Relaxed surfaces of NbGaGe (Fdd2)

Miller indices refer to the conventional cell with roughly a = 5.0 Å, b = 8.9 Å, c = 8.7 Å. A slab's termination, or an adsorbate's site, needn't be the most stable one. Unless it was free, the lattice is the bulk crystal's, which may come from another functional.

A (111) slab (16 Ga, 16 Ge and 16 Nb atoms), relaxed in r2SCAN with the first 22 atoms held:
48
Lattice="5.1252 0 0 -2.5964 9.6905 0 0 0 30.5108" pbc="T T F"
Ge 0.068 1.088 12.306
Ge 1.332 5.933 12.306
Nb 2.63 1.721 12.63
Nb -1.231 6.567 12.63
Nb 0.068 3.64 13.614
Nb 1.332 8.486 13.614
Ga 2.63 4.297 13.95
Ga -1.231 9.142 13.95
Ga 3.928 1.371 14.933
Ga 0.068 6.216 14.933
Ge 1.366 1.999 15.255
Ge 2.63 6.845 15.255
Ge 3.928 3.918 16.239
Ge 0.068 8.763 16.239
Nb 1.366 4.552 16.563
Nb -2.495 9.397 16.563
Nb 2.664 1.625 17.546
Nb -1.197 6.471 17.546
Ga 0.101 2.282 17.883
Ga 1.366 7.128 17.883
Ga 2.664 4.201 18.866
Ga -1.197 9.046 18.866
Ge 4.115 1.375 7.728
Ge 2.436 3.302 8.346
Ge -1.443 7.937 8.497
Nb -0.065 3.652 8.805
Nb 1.193 8.694 8.785
Nb 1.267 0.815 9.581
Nb 2.626 5.644 9.691
Ga 0.089 6.258 9.739
Ga 3.827 1.486 10.205
Ga 1.354 3.391 11.005
Ga 2.564 8.226 11.01
Ge 3.913 4.031 11.319
Ge -0.021 8.834 11.304
Ge 3.949 0.009 19.205
Ge 0.101 4.855 19.165
Ge 1.437 1.887 20.066
Ge 2.683 6.782 20.111
Nb 3.993 2.584 20.634
Nb 0.112 7.392 20.594
Nb 1.37 4.437 21.391
Nb -2.46 9.283 21.413
Ga -1.205 5.146 21.778
Ga 2.737 0.273 21.871
Ga 0.954 2.061 22.571
Ga 1.825 6.838 22.691
Ge -0.942 7.83 23.168

A (111) slab (8 Ga, 8 Ge and 8 Nb atoms), relaxed in r2SCAN with the first 10 atoms held:
24
Lattice="5.0075 0 0 -1.2941 4.9591 0 0 0 29.5276" pbc="T T F"
Nb 0.09 4.048 11.647
Nb 3.887 1.084 12.63
Ga 2.605 3.398 12.967
Ga 1.395 0.434 13.95
Ge 0.14 2.755 14.272
Ge 2.644 4.75 15.255
Nb 2.678 2.11 15.58
Nb 0.174 4.105 16.563
Ga 0.185 1.46 16.9
Ga 2.689 3.455 17.883
Ge 3.703 3.494 7.481
Nb 3.834 0.94 7.862
Nb 1.299 2.994 8.728
Ga 1.339 0.378 8.798
Ga 3.814 2.377 10.045
Ge 2.569 4.681 10.337
Ge 1.36 1.719 11.288
Ge 2.681 0.812 18.205
Ge 0.217 2.828 19.107
Nb 0.197 0.178 19.67
Nb 2.81 2.153 20.417
Ga 1.415 4.43 20.841
Ga 0.319 1.981 21.709
Ge 3.841 4.02 22.235

A (010) slab (8 Ga, 8 Ge and 8 Nb atoms), relaxed in r2SCAN:
24
Lattice="5.0075 0 0 -2.4193 4.3843 0 0 0 30.3491" pbc="T T F"
Ge -0.151 1.334 7.337
Ga 2.747 2.972 7.332
Nb 0.116 4.306 7.539
Nb 1.275 2.233 9.459
Ga 3.784 0.754 9.675
Ge -1.208 3.638 9.654
Ga 1.29 0.767 11.81
Ge 1.296 3.637 11.832
Nb -1.209 2.22 11.88
Nb 0.004 0.025 14.037
Ge 2.525 1.466 14.068
Ga 0.081 2.934 14.086
Nb 2.507 0.025 16.312
Ge 0.021 1.466 16.281
Ga 2.585 2.934 16.264
Ga 3.794 0.767 18.539
Nb 1.295 2.22 18.469
Ge -1.208 3.637 18.517
Ga 1.281 0.754 20.674
Ge 1.296 3.638 20.695
Nb -1.229 2.233 20.89
Nb 2.62 4.306 22.81
Ge 2.353 1.334 23.012
Ga 0.243 2.972 23.017

A (110) slab (10 Ga, 10 Ge and 10 Nb atoms), relaxed in r2SCAN:
30
Lattice="5.1252 0 0 0 8.6244 0 0 0 23.6177" pbc="T T F"
Ga 5.094 0.648 7.352
Ga 2.027 2.598 7.391
Ge 2.425 5.9 7.412
Ge 4.697 3.83 7.471
Nb 5.015 6.52 7.512
Nb 2.527 8.55 7.526
Nb 3.804 2.162 9.501
Nb 1.284 4.307 9.54
Ge 1.222 1.412 9.647
Ga 3.812 5.075 9.649
Ga 1.264 7.22 9.643
Ge 3.826 7.894 9.651
Nb 0 0.017 11.809
Ga 2.563 0.777 11.809
Ga 0 2.889 11.809
Ge 2.563 3.606 11.809
Ge 0 5.715 11.809
Nb 2.563 6.459 11.809
Ge 3.903 1.412 13.971
Ga 1.313 5.075 13.969
Ga 3.861 7.22 13.975
Ge 1.299 7.894 13.967
Nb 1.322 2.162 14.117
Nb 3.841 4.307 14.078
Ge 0.428 3.83 16.147
Nb 0.11 6.52 16.105
Nb 2.598 8.55 16.092
Ga 3.098 2.598 16.227
Ge 2.701 5.9 16.206
Ga 0.031 0.648 16.266

A (113) slab (10 Ga, 10 Ge and 10 Nb atoms), relaxed in r2SCAN with the first 12 atoms held:
30
Lattice="5.1252 0 0 -1.332 7.9075 0 0 0 25.0376" pbc="T T F"
Ge 2.563 1.96 10.408
Ga 3.827 4.603 10.418
Nb -0.034 7.228 10.402
Nb 3.861 0.496 12.209
Ge 0 3.136 12.215
Ga 1.264 5.779 12.226
Ga 1.298 0.899 12.828
Nb 2.563 3.524 12.812
Ge 3.827 6.164 12.818
Ga 3.861 2.075 14.635
Nb 0 4.7 14.619
Ge 1.264 7.339 14.625
Ge 1.219 2.585 7.381
Ga 2.522 5.415 7.534
Nb 0.111 0.03 7.623
Ga 2.672 0.438 8.045
Ge -0.039 5.642 7.999
Nb 3.83 3.002 8.08
Nb 1.254 4.182 9.743
Ga 0.019 1.616 9.893
Ge 2.534 6.808 9.861
Ge 1.278 2.438 15.121
Nb -1.293 7.729 15.234
Ga 2.58 5.141 15.281
Nb 2.541 1.038 16.906
Ga -0.056 6.256 17.046
Ge 3.821 3.511 17.135
Nb 1.245 3.947 17.406
Ga 0.023 1.322 17.635
Ge 2.467 6.704 17.631

A (101) slab (10 Ga, 10 Ge and 10 Nb atoms), relaxed in r2SCAN with the first 10 atoms held:
30
Lattice="5.0075 0 0 0 8.8966 0 0 0 26.4779" pbc="T T F"
Ge 2.644 0 11.774
Ge 0.14 6.672 11.774
Ga 3.899 2.224 12.511
Ga 1.395 4.448 12.511
Nb 0.174 0 13.232
Nb 2.678 6.672 13.232
Ge 1.434 2.224 13.966
Ge 3.938 4.448 13.966
Ga 2.689 0 14.704
Ga 0.185 6.672 14.704
Ge 0.092 0.428 7.996
Ge 2.595 6.244 7.996
Nb 0.045 6.705 8.907
Nb 2.548 8.864 8.907
Ge 3.845 2.157 9.603
Ge 1.341 4.515 9.603
Ga 2.602 6.702 10.473
Ga 0.098 8.867 10.473
Nb 1.416 2.239 10.923
Nb 3.92 4.433 10.923
Nb 3.967 2.243 15.47
Nb 1.463 4.429 15.47
Ge 2.725 6.676 16.016
Ge 0.221 8.893 16.016
Ga 1.609 2.188 16.95
Ga 4.113 4.484 16.95
Nb 0.31 6.789 17.549
Nb 2.814 8.78 17.549
Ga 0.293 0.541 18.509
Ga 2.797 6.131 18.509
